Relaxed surfaces of CaCsBaSH3 (P4/nmm)

Miller indices refer to the conventional cell with roughly a = 4.5 Å, c = 15.9 Å. A slab's termination, or an adsorbate's site, needn't be the most stable one. Unless it was free, the lattice is the bulk crystal's, which may come from another functional.

A (001) slab (2 Ba, 2 Ca, 2 Cs, 6 H and 2 S atoms), relaxed in r2SCAN:
14
Lattice="4.5424 0 0 0 4.5424 0 0 0 29.2881" pbc="T T F"
Cs 1.136 1.136 8.176
H 3.407 3.407 8.2
H 3.407 1.136 10.547
H 1.136 3.407 10.547
Ca 3.407 3.407 10.509
Ba 1.136 1.136 12.938
S 3.407 3.407 13.243
S 1.136 1.136 16.045
Ba 3.407 3.407 16.35
H 3.407 1.136 18.741
H 1.136 3.407 18.741
Ca 1.136 1.136 18.779
H 1.136 1.136 21.088
Cs 3.407 3.407 21.112
